Relaxed surfaces of Pd5Zn2Al (Pbam)

Miller indices refer to the conventional cell with roughly a = 5.4 Å, b = 10.5 Å, c = 4.1 Å. A slab's termination, or an adsorbate's site, needn't be the most stable one. Unless it was free, the lattice is the bulk crystal's, which may come from another functional.

A (100) slab (4 Al, 20 Pd and 8 Zn atoms), relaxed in r2SCAN:
32
Lattice="4.0999 0 0 0 10.362 0 0 0 24.2268" pbc="T T F"
Pd 2.05 6.276 7.276
Pd 0 2.766 7.489
Zn 2.05 8.834 7.456
Al 0 5.157 8.101
Pd 0 0.017 8.266
Pd 0 7.646 8.618
Zn 2.05 1.483 8.699
Pd 2.05 4.039 9.022
Zn 2.05 6.619 9.898
Pd 2.05 9.258 9.931
Pd 0 2.396 10.132
Al 0 0.02 10.825
Pd 0 5.185 10.762
Pd 0 7.937 11.386
Zn 2.05 3.759 11.6
Pd 2.05 1.144 11.745
Pd 2.05 6.325 12.482
Zn 2.05 8.94 12.627
Pd 0 2.756 12.841
Al 0 5.201 13.402
Pd 0 0.004 13.465
Pd 0 7.577 14.095
Zn 2.05 1.438 14.329
Pd 2.05 4.077 14.295
Pd 2.05 9.22 15.205
Zn 2.05 6.664 15.528
Pd 0 2.465 15.609
Pd 0 5.198 15.961
Al 0 10.338 16.126
Pd 0 7.946 16.738
Zn 2.05 3.653 16.771
Pd 2.05 1.095 16.951

A (031) slab (8 Al, 40 Pd and 16 Zn atoms), relaxed in r2SCAN with the first 25 atoms held:
64
Lattice="5.3643 0 0 0 16.0828 0 0 0 24.613" pbc="T T F"
Pd 4.79 8.034 10.313
Pd 0.95 5.629 10.64
Pd 2.108 8.251 10.571
Zn 3.543 5.822 10.869
Al 0 3.338 11.102
Pd 2.682 3.338 11.102
Zn 1.821 0.854 11.335
Pd 4.414 1.047 11.564
Pd 3.256 14.508 11.634
Pd 0.574 14.725 11.892
Pd 1.732 12.103 11.961
Zn 4.503 12.296 12.19
Pd 0 9.812 12.423
Al 2.682 9.812 12.423
Zn 0.861 7.328 12.656
Pd 3.632 7.52 12.885
Pd 4.79 4.899 12.955
Pd 2.108 5.116 13.212
Pd 0.95 2.494 13.282
Zn 3.543 2.687 13.511
Al 0 0.202 13.744
Pd 2.682 0.202 13.744
Zn 1.821 13.801 13.977
Pd 4.414 13.994 14.206
Pd 3.256 11.372 14.275
Al 2.647 0.042 7.304
Pd 5.338 16.016 7.328
Zn 0.861 13.566 7.429
Pd 3.569 13.808 7.612
Pd 4.857 11.218 7.787
Pd 2.174 11.363 7.921
Pd 0.919 8.803 8.076
Zn 3.54 9.001 8.201
Al 0.052 6.512 8.448
Pd 2.761 6.513 8.516
Zn 1.904 4.06 8.681
Pd 3.412 1.657 8.922
Pd 4.506 4.235 8.913
Pd 0.737 1.869 9.21
Pd 1.715 15.242 9.384
Zn 4.463 15.45 9.596
Al 2.666 12.925 9.77
Pd 5.332 12.975 9.816
Zn 0.882 10.491 10.021
Pd 3.649 10.65 10.263
Pd 0.583 11.602 14.51
Pd 1.711 8.97 14.574
Zn 4.478 9.135 14.824
Pd 0.026 6.628 14.996
Al 2.721 6.681 15.057
Zn 0.868 4.121 15.394
Pd 4.845 1.758 15.589
Pd 3.62 4.357 15.556
Pd 2.176 1.929 15.773
Pd 0.927 15.427 15.923
Zn 3.559 15.639 16.133
Pd 2.644 13.157 16.323
Al 5.363 13.144 16.389
Zn 1.82 10.67 16.619
Pd 4.45 10.87 16.759
Pd 3.141 8.339 16.912
Pd 0.461 8.439 17.027
Pd 1.724 5.88 17.105
Zn 4.422 6.134 17.299
